Relaxed structures: Zn0.6875Mg0.3125S/Zn0.8125Cd0.1875S0.75Se0.25 on Zn0.6875Mg0.3125S(001)

Each layer is strained to the substrate's lattice, and an alloy is one quasirandom cell.

Bulk Zn0.6875Mg0.3125S, strained in its (001) plane (5 Mg, 16 S and 11 Zn atoms), relaxed in r2SCAN+rVV10:
32
Lattice="7.7174 0 0 0 7.7174 0 0 0 10.9208" pbc="T T T"
Zn 0.007 0.007 0.745
Mg 3.839 0.017 0.737
Zn 0.013 3.848 0.746
Zn 3.851 3.853 0.732
S 1.865 -0.001 2.122
S 5.844 0.004 2.103
S 1.934 3.858 2.085
S 5.79 3.852 2.071
Zn 1.909 1.93 3.413
Zn 5.812 1.928 3.41
Zn 1.913 5.787 3.418
Zn 5.812 5.788 3.415
S 3.86 1.873 4.688
S 3.856 5.836 4.71
S 0.003 1.939 4.756
S 0.01 5.781 4.772
Zn 0.013 0.012 6.085
Zn 3.851 0.009 6.08
Zn 0.006 3.849 6.092
Mg 3.836 3.84 6.085
S 5.79 0.001 7.397
S 1.931 0.056 7.449
S 5.837 3.86 7.434
S 1.864 3.804 7.491
Zn 1.908 1.929 8.878
Mg 5.816 1.93 8.867
Mg 1.903 5.79 8.873
Mg 5.811 5.789 8.869
S 3.81 1.985 10.242
S 0.056 1.921 10.316
S 3.859 5.743 10.291
S 7.716 5.791 10.361

Bulk Zn0.8125Cd0.1875S0.75Se0.25, strained in its (001) plane (3 Cd, 12 S, 4 Se and 13 Zn atoms), relaxed in r2SCAN+rVV10:
32
Lattice="7.7174 0 0 0 7.7174 0 0 0 11.2397" pbc="T T T"
Cd 3.858 3.861 0.584
Zn 7.716 3.855 0.578
Zn 7.712 0.007 0.707
Cd 3.865 7.713 0.736
S 1.81 0.016 2.193
S 5.909 0.016 2.192
Se 1.816 3.849 2.166
Se 5.9 3.849 2.167
Zn 1.814 5.84 3.544
Zn 5.9 5.846 3.535
Zn 1.879 1.886 3.599
Zn 5.838 1.878 3.59
S 3.867 2.002 4.839
Se 3.864 5.723 4.844
S 7.709 1.903 4.987
S 7.708 5.812 4.993
Zn 7.714 0.002 6.341
Zn 3.922 3.801 6.326
Zn 7.661 3.854 6.281
Cd 3.856 0.056 6.427
Se 1.908 3.848 7.713
S 5.816 3.846 7.715
S 1.782 0.004 7.811
S 5.932 0.004 7.811
Zn 5.858 1.937 9.094
Zn 1.867 5.83 9.137
Zn 5.851 5.775 9.08
Zn 1.861 1.883 9.153
S 3.873 1.88 10.304
S 3.873 5.835 10.299
S 7.704 1.908 10.548
S 7.705 5.809 10.545

A superlattice of the two layers (5 Cd, 6 Mg, 41 S, 7 Se and 37 Zn atoms), relaxed in r2SCAN:
96
Lattice="7.7174 0 0 0 7.7174 0 0 0 33.2363" pbc="T T T"
Zn 7.716 0 0.718
Mg 3.861 0.065 0.75
Zn 3.86 3.811 0.706
Zn 0 3.855 0.71
S 1.928 3.85 2.042
S 5.791 3.853 2.049
S 1.863 0.004 2.09
S 5.856 0 2.1
Zn 1.899 1.931 3.386
Zn 5.821 1.931 3.391
Zn 1.914 5.784 3.377
Zn 5.81 5.783 3.397
S 0.004 1.941 4.743
S 3.856 1.879 4.655
S 0.015 5.778 4.746
S 3.85 5.834 4.678
Zn 3.847 0.01 6.043
Zn 0.011 0.008 6.066
Mg 3.841 3.844 6.05
Zn 0.009 3.853 6.076
S 5.781 -0.001 7.366
S 1.937 0.053 7.419
S 5.83 3.863 7.404
S 1.878 3.81 7.46
Zn 1.921 1.93 8.84
Mg 5.804 1.931 8.827
Mg 1.919 5.791 8.842
Mg 5.798 5.79 8.835
S 0.052 1.923 10.246
S 3.813 1.983 10.216
S 3.86 5.743 10.268
S 7.716 5.793 10.294
Zn 0.009 0.01 11.59
Mg 3.844 0.016 11.632
Zn 0.011 3.848 11.591
Zn 3.85 3.852 11.63
S 5.815 3.849 12.937
S 1.847 0.002 12.983
S 5.865 0.009 12.961
S 1.904 3.857 12.955
Zn 1.871 1.929 14.282
Zn 5.847 1.927 14.278
Zn 1.868 5.789 14.281
Zn 5.851 5.791 14.267
S 3.86 1.891 15.477
S 3.863 5.827 15.469
S -0.001 1.908 15.694
S 7.714 5.811 15.704
Cd 3.86 3.863 17.005
Zn 7.715 3.852 16.979
Zn 0.002 0.011 17.105
Cd 3.853 7.714 17.137
S 1.807 0.017 18.599
S 5.909 0.017 18.582
Se 1.811 3.848 18.572
Se 5.906 3.848 18.573
Zn 1.813 5.84 19.944
Zn 5.902 5.85 19.932
Zn 1.878 1.886 20.001
Zn 5.839 1.875 19.989
S 3.867 1.998 21.237
Se 3.866 5.724 21.238
S 7.708 1.9 21.388
S 7.708 5.815 21.392
Zn 7.713 0.001 22.742
Zn 3.922 3.802 22.717
Zn 7.661 3.855 22.674
Cd 3.856 0.052 22.826
Se 1.909 3.849 24.107
S 5.815 3.847 24.109
S 1.782 0.002 24.212
S 5.931 0.001 24.211
Zn 1.861 1.884 25.547
Zn 5.856 1.937 25.487
Zn 1.866 5.827 25.539
Zn 5.85 5.772 25.479
S 3.873 1.879 26.702
S 3.873 5.834 26.701
S 7.702 1.911 26.947
S 7.702 5.804 26.951
Cd 3.858 3.858 28.223
Zn 7.715 3.852 28.231
Zn 7.707 0.008 28.346
Cd 3.872 7.713 28.378
S 1.81 0.015 29.827
S 5.911 0.015 29.847
Se 1.822 3.845 29.813
Se 5.893 3.845 29.817
Zn 1.885 1.879 31.241
Zn 5.833 1.883 31.246
Zn 1.82 5.842 31.181
Zn 5.898 5.838 31.188
S 3.858 1.962 32.507
Se 3.858 5.765 32.506
S 0.001 1.917 32.628
S 0.002 5.797 32.63
